Relaxed structures: amorphous Si75La25 oxynitride with 67% N

A learned potential made each cell by melting and quenching, and DFT then relaxed it at 0 K.

A cell of the glass, with its volume free (La10N38O18Si30), relaxed in r2SCAN+rVV10:
96
Lattice="10.5324 0 0 0 10.5324 0 0 0 10.5324" pbc="T T T"
Si 1.656 5.736 0.115
Si 8.522 10.013 0.348
N 0.362 6.786 0.374
N 5.979 2.05 0.495
O 10.236 9.855 0.499
O 9.433 3.814 0.749
Si 0.281 0.828 0.797
Si 3.044 10.146 1.136
O 5.004 7.276 1.238
N 1.887 0.991 1.272
N 3.738 3.021 1.408
N 2.504 8.556 1.417
N 2.751 5.807 1.489
N 7.687 10.194 1.718
Si 4.913 1.852 1.808
La 7.957 2.465 1.919
N 4.324 0.214 2.042
Si 3.574 7.327 1.95
N 7.949 7.212 2.094
Si 2.918 4.229 2.234
N 10.216 1.234 2.468
Si 7.555 8.808 2.643
Si 1.338 1.957 2.658
N 6.779 4.376 2.702
La 0.435 7.483 2.726
N 1.316 3.663 2.811
Si 7.728 5.797 3.049
N 5.693 1.621 3.44
O 9.038 9.025 3.525
N 3.9 4.535 3.646
N 6.106 9.027 3.605
Si 5.041 10.434 3.572
N 9.339 5.435 3.656
N 3.764 7.261 3.697
N 1.038 9.661 3.695
Si 10.041 10.361 3.666
O 2.243 1.498 3.925
Si 5.639 4.696 3.916
Si 0.244 4.52 4.037
N 6.397 6.283 4.271
Si 5.335 7.674 4.369
N 1.402 5.753 4.5
Si 3.119 5.852 4.477
Si 2.122 10.504 4.661
O 8.018 2.511 4.771
N 3.789 10.126 4.799
Si 6.389 2.208 4.905
N 9.597 0.4 5.215
N 0.069 3.241 5.257
Si 9.414 2.034 5.545
N 5.696 3.719 5.47
O 6.316 0.792 5.711
La 2.74 2.908 5.778
La 8.549 6.945 5.801
N 5.03 8.085 5.99
N 3.575 5.529 6.086
O 10.45 8.417 6.058
N 1.583 0.334 6.246
Si 3.842 9.276 6.356
Si 0.094 10.029 6.368
O 9.676 5.184 6.648
Si 5.014 4.938 6.728
La 1.475 6.46 6.972
Si 10.371 3.776 7.147
O 2.589 8.464 7.058
Si 6.233 0.163 7.219
N 9.431 2.259 7.299
N 6.293 6.006 7.256
O 1.458 3.827 7.429
Si 5.832 7.675 7.437
N 7.149 9.068 7.355
N 4.588 10.29 7.543
O 4.62 3.959 8.007
N 9.828 10.116 7.994
La 7.327 3.777 8.098
O 9.189 7.37 8.12
N 6.572 1.505 8.189
Si 8.594 8.875 8.262
Si 9.528 1.157 8.675
O 9.831 4.18 8.82
N 4.934 7.904 8.85
Si 4.597 9.548 9.144
O 2.412 6.402 9.309
La 1.433 8.588 9.56
La 3.073 2.341 9.706
Si 6.578 1.068 9.826
N 0.207 1.758 9.827
O 6.952 4.87 9.937
O 8.277 8.749 9.893
O 5.914 10.121 9.916
N 3.225 10.215 9.944
N 8.339 0.927 9.967
La 4.866 5.848 10.027
Si 0.007 3.504 10.151
N 1.552 4.067 10.383
La 8.671 6.293 10.406

A cell of the glass, with its volume free (La11N39O20Si31), relaxed in r2SCAN+rVV10:
101
Lattice="10.9738 0 0 0 10.9738 0 0 0 10.9738" pbc="T T T"
N 10.064 1.091 0.052
N 10.724 7.14 0.158
Si 5.365 5.337 0.367
La 1.159 5.301 0.543
Si 10.098 2.702 0.67
Si 9.631 10.563 0.715
La 4.18 8.563 0.943
N 0.208 9.718 0.923
N 4.052 1.33 1.034
Si 7.037 2.973 1.045
O 4.248 6.272 1.04
O 8.608 2.806 1.347
Si 7.412 9.633 1.34
N 6.708 4.701 1.37
N 5.926 10.349 1.448
N 0.596 2.806 1.616
N 7.195 7.969 1.833
Si 5.363 0.747 2.16
O 6.227 2.207 2.24
O 10.219 5.207 2.324
N 8.794 10.295 2.26
La 9.735 7.684 2.478
N 2.417 8.988 2.544
Si 1.039 9.875 2.494
O 1.421 0.513 2.561
La 3.666 3.044 2.781
Si 0.515 1.844 3.03
Si 6.723 4.933 3.127
Si 6.24 7.873 3.271
N 4.448 7.502 3.488
O 8.07 4.206 3.672
N 5.175 4.509 3.668
Si 9.532 10.735 3.725
N 10.106 1.319 3.777
Si 9.601 4.835 3.799
N 10.862 9.515 3.798
N 5.035 0.749 3.856
Si 3.081 8.473 4.011
N 6.662 6.434 4.069
O 6.325 9.249 4.106
O 1.446 2.485 4.258
O 9.486 6.39 4.348
Si 4.931 6.059 4.354
O 1.828 4.973 4.745
Si 5.274 10.307 4.802
N 1.74 7.775 4.949
O 3.673 3.176 5.15
O 10.154 4.012 5.092
N 3.706 9.633 5.107
O 8.682 10.467 5.086
Si 2.137 3.477 5.384
Si 0.404 8.903 5.426
Si 2.241 6.313 5.644
N 3.961 6.129 5.769
La 5.432 2.108 6.063
La 10.344 1.911 6.155
N 0.956 10.386 6.214
N 6.065 10.583 6.305
Si 7.716 10.799 6.344
N 10.189 8.213 6.422
Si 2.823 10.388 6.357
La 8.825 6.081 6.545
N 3.412 0.963 6.705
O 7.942 1.396 6.732
N 1.725 3.221 7.038
O 1.557 6.034 7.074
N 6.438 6.287 7.246
Si 4.698 6.135 7.314
O 8.416 9.956 7.653
N 2.571 9.497 7.81
Si 2.543 1.749 7.912
Si 1.265 4.679 7.928
Si 9.651 8.732 7.933
O 10.587 4.759 7.989
Si 1.054 10.247 8.029
N 4.844 4.54 8.161
N 4.155 7.333 8.305
O 9.689 2.33 8.409
N 1.252 0.87 8.594
Si 6.488 5.181 8.611
O 8.748 7.54 8.594
La 6.327 8.414 8.563
N 8.056 4.531 8.665
Si 9.571 3.837 8.945
Si 3.305 8.585 9
N 10.878 9.336 8.992
N 3.584 2.262 9.265
Si 3.656 4.037 9.349
La 8.11 0.928 9.407
N 2.096 4.683 9.37
O 4.602 9.413 9.709
N 6.248 6.07 10.068
N 2.222 8.466 10.336
N 10.154 4.012 10.529
Si 0.547 8.531 10.533
N 6.442 2.259 10.566
Si 4.716 2.236 10.687
La 8.55 6.051 10.785
N 8.305 9.848 10.823
La 1.685 0.879 10.945
N 4.346 3.963 10.949

A cell of the glass, with its volume free (La11N39O20Si31), relaxed in r2SCAN+rVV10:
101
Lattice="10.9948 0 0 0 10.9948 0 0 0 10.9948" pbc="T T T"
Si 4.857 5.104 0.012
N 10.165 1.259 0.443
N 6.088 9.388 0.432
La 9.778 6.855 0.592
N 3.292 5.552 0.845
N 1.174 7.484 0.761
Si 6.622 2.785 0.88
Si 5.793 7.834 0.901
N 1.839 0.496 1.066
N 5.944 4.347 1.075
O 7.948 10.933 1.085
N 5.474 1.589 1.371
Si 8.988 1.097 1.562
N 8.29 2.71 1.56
La 1.88 3.02 1.658
O 7.064 7.251 1.766
O 4.373 7.865 1.769
Si 3.66 6.493 2.341
Si 1.166 7.747 2.392
N 9.419 5.121 2.494
Si 2.086 10.8 2.585
O 3.74 10.924 2.598
Si 4.683 1.266 2.795
Si 9.339 3.464 2.87
O 1.741 9.218 2.887
N 10.944 2.829 3.04
La 6.761 5.009 3.15
O 2.242 6.731 3.126
N 10.613 7.653 3.114
N 9.358 0.578 3.191
La 7.972 9.081 3.151
O 3.726 2.611 3.384
O 4.669 5.995 3.501
Si 9.758 6.285 3.692
N 1.298 0.467 3.933
Si 10.914 1.393 3.982
N 8.311 2.963 4.199
N 8.202 6.924 4.284
N 5.335 1.111 4.354
Si 8.58 1.3 4.569
O 6.066 9.416 4.561
Si 4.571 2.596 4.935
O 5.619 3.823 5.024
La 0.545 9.514 5.185
O 9.195 9.474 5.161
N 10.147 5.604 5.268
Si 5.979 10.861 5.27
O 7.49 0.515 5.528
N 10.015 1.239 5.55
La 5.448 7.108 5.736
Si 8.724 6.468 5.844
O 1.123 3.836 6.261
N 3.821 2.217 6.39
La 7.896 3.523 6.449
Si 0.293 5.159 6.451
N 7.452 5.745 6.642
N 3.383 8.357 6.658
Si 8.764 9.112 6.691
O 9.412 7.593 6.836
N 5.262 10.763 6.938
N 7.182 8.804 7.147
Si 10.105 0.832 7.286
N 1.18 6.384 7.326
N 0.778 0.829 7.504
Si 4.811 1.439 7.49
O 1.08 8.991 7.601
Si 3.934 9.645 7.63
Si 2.18 7.696 7.711
N 9.632 10.114 7.749
N 6.325 2.267 7.779
O 10.246 5.007 7.867
O 5.203 6.554 7.932
La 2.189 2.858 8.094
Si 6.355 9.839 8.135
N 9.041 1.861 8.228
Si 1.322 10.497 8.373
N 2.948 10.533 8.596
Si 0.161 6.136 8.74
La 7.517 6.694 8.804
Si 7.494 1.52 8.875
N 5.042 9.01 8.854
N 4.315 1.642 9.118
Si 4.562 7.356 9.195
O 10.487 7.604 9.195
Si 5.445 2.926 9.302
N 2.842 7.276 9.341
Si 10.056 9.309 9.313
N 7.05 10.899 9.298
N 4.559 4.286 9.581
N 0.398 10.29 9.833
N 0.834 5.367 10.096
O 1.175 2.131 10.201
N 6.963 2.575 10.17
La 9.771 3.326 10.188
O 8.75 5.388 10.197
N 8.755 8.948 10.358
N 5.444 6.754 10.565
Si 2.053 6.431 10.767
Si 7.496 10.009 10.781
La 4.182 10.857 10.785
Si 0.614 0.678 10.884

A cell of the glass, with its volume free (La10N40O19Si32), relaxed in r2SCAN+rVV10:
101
Lattice="10.9155 0 0 0 10.9155 0 0 0 10.9155" pbc="T T T"
N 2.795 7.371 0.046
Si 4.591 0.846 0.247
O 0.215 0.299 0.456
N 6.103 5.212 0.644
N 8.941 5.971 0.599
O 3.567 4.395 0.73
Si 9.512 7.647 0.654
O 0.293 7.652 0.693
O 7.666 1.483 1.015
O 5.118 8.353 1.289
Si 1.805 7.65 1.401
La 7.404 9.858 1.413
Si 0.38 3.523 1.502
O 9.976 2.216 1.817
N 4.614 0.139 1.889
Si 0.263 1.01 1.874
N 2.294 9.403 1.856
Si 4.065 9.378 2.004
N 1.469 2.323 2.095
Si 9.133 5.178 2.089
N 9.117 8.458 2.063
La 4.623 5.944 2.341
Si 8.341 2.213 2.372
N 8.057 3.857 2.497
N 10.739 4.75 2.47
N 2.215 6.806 2.824
N 0.156 0.082 3.252
Si 1.625 10.215 3.328
Si 4.423 0.825 3.431
N 8.439 6.136 3.371
Si 2.475 2.306 3.467
N 4.226 2.535 3.498
Si 8.544 7.845 3.493
N 4.182 8.753 3.617
N 8.148 1.232 3.737
N 7.1 8.674 3.746
N 2.73 0.571 3.901
Si 7.529 4.769 3.926
N 5.854 4.84 4.102
Si 2.799 7.763 4.082
N 5.567 0.041 4.434
Si 5.671 9.168 4.375
O 1.796 3.319 4.568
O 9.805 7.924 4.628
N 1.612 8.965 4.555
Si 5.075 3.481 4.732
Si 6.957 0.958 4.943
La 10.662 5.175 4.864
N 8.494 4.281 5.256
La 10.201 1.366 5.382
N 3.327 6.861 5.418
Si 0.187 8.5 5.379
N 6.275 2.447 5.512
O 3.944 3.805 5.867
N 5.326 8.81 6.019
O 10.682 9.861 6.191
Si 7.547 3.41 6.345
Si 2.153 3.464 6.276
N 7.539 0.014 6.361
La 3.173 10.615 6.416
O 0.353 3.181 6.463
N 0.592 7.223 6.49
Si 4.455 7.441 6.617
Si 2.243 6.55 6.798
O 2.659 2.002 6.898
N 8.664 2.369 7.049
Si 6.296 9.851 6.964
N 2.021 4.933 7.176
O 5.639 6.549 7.221
N 6.628 4.087 7.527
O 8.964 7.545 7.686
N 5.135 10.91 7.75
Si 8.328 0.898 7.771
N 3.232 7.57 7.848
Si 10.908 10.173 7.814
La 4.818 2.597 7.913
Si 10.546 7.278 7.983
O 1.548 10.608 7.979
N 9.886 0.463 8.19
Si 6.069 5.399 8.296
N 6.832 9.131 8.447
O 0.086 8.73 8.646
La 10.123 3.491 8.721
O 10.806 5.959 8.844
Si 7.964 7.89 8.982
Si 6.161 10.646 9.131
N 7.284 1.053 9.173
N 4.699 4.83 9.24
N 7.148 6.344 9.321
La 2.166 5.372 9.848
La 4.878 7.726 9.942
N 8.049 3.663 10.177
La 1.732 10.015 10.309
N 8.641 8.49 10.387
O 3.131 0.917 10.507
Si 7.186 2.249 10.478
N 5.438 10.392 10.564
Si 7.591 5.268 10.688
N 5.433 2.408 10.759
O 0.511 3.745 10.82
Si 4.967 4.16 10.832

A cell of the glass, with its volume free (La11N39O20Si31), relaxed in r2SCAN+rVV10:
101
Lattice="11.0102 0 0 0 11.0102 0 0 0 11.0102" pbc="T T T"
N 8.079 7.647 0.005
Si 4.875 2.269 0.095
Si 8.299 5.82 0.097
N 2.656 9.299 0.117
O 3.508 3.218 0.294
O 1.452 4.673 0.38
N 10.634 0.725 0.709
Si 1.155 8.691 0.717
Si 1.086 1.613 0.893
Si 0.153 5.518 0.885
Si 3.488 10.569 1.024
N 0.938 7.024 1.127
Si 8.994 0.191 1.185
O 7.588 0.995 1.338
N 5.751 2.846 1.418
N 2.437 0.766 1.53
Si 7.136 7.545 1.534
N 7.538 5.713 1.626
N 5.496 7.821 1.556
La 4.768 5.097 1.838
Si 6.853 2.046 2.433
N 1.077 2.439 2.449
N 1.124 9.107 2.42
N 10.905 4.92 2.451
N 3.755 9.895 2.636
Si 1.417 7.464 2.701
O 9.179 10.695 2.731
Si 4.522 8.339 2.822
N 3.172 7.168 3.04
N 7.943 7.791 3.028
Si 2.354 1.424 3.131
O 8.179 2.818 3.104
Si 1.193 3.946 3.151
Si 7.79 6.112 3.317
N 2.763 4.543 3.41
Si 2.199 9.813 3.556
N 6.174 1.432 3.93
O 1.469 0.257 3.978
La 10.127 1.619 4.018
O 6.372 5.511 3.994
Si 10.625 5.329 4.106
La 7.404 9.818 4.066
Si 2.59 5.995 4.184
N 0.821 6.731 4.191
O 5.375 8.427 4.227
N 3.347 1.961 4.346
N 8.996 5.621 4.5
N 0.424 3.937 4.724
Si 4.816 1.452 4.989
N 2.248 9.026 5.031
La 7.256 3.397 5.27
Si 1.571 7.642 5.682
O 4.673 10.947 5.744
La 5.298 6.782 5.826
O 9.083 2.077 5.858
N 2.741 6.279 5.859
O 9.05 7.991 5.864
Si 8.821 6.369 6.099
La 2.615 3.605 6.28
O 7.257 10.568 6.26
N 5.026 2.526 6.415
O 10.137 10.287 6.408
N 7.378 5.95 6.829
Si 5.751 10.376 6.84
La 1.77 10.606 6.847
O 10.103 5.786 6.984
N 0.598 8.124 6.994
Si 9.992 8.762 6.994
O 5.606 8.781 7.13
O 1.548 1.978 7.529
O 7.32 2.658 7.739
La 8.787 0.651 7.761
Si 5.759 2.168 7.951
O 4.992 5.44 8.164
N 5.794 0.419 8.263
La 8.899 4.312 8.369
N 9.153 8.478 8.523
O 10.193 2.536 8.647
N 3.276 10.257 8.608
La 0.614 6.64 8.836
N 0.173 0.146 8.889
Si 0.603 1.78 8.862
N 2.411 4.619 8.9
La 6.662 7.519 8.872
N 2.937 7.343 9.016
Si 3.621 5.821 9.19
Si 4.711 10.756 9.409
N 5.368 2.916 9.482
Si 5.696 4.64 9.612
Si 3.351 8.851 9.59
N 7.281 5.197 9.865
O 5.053 9.136 9.86
Si 9.195 8.718 10.227
N 1.343 2.283 10.322
Si 10.608 10.662 10.35
Si 2.256 3.723 10.352
N 4.618 5.565 10.549
N 10.932 8.936 10.59
N 8.858 10.369 10.643
N 9.93 5.505 10.709
N 4.571 0.524 10.947
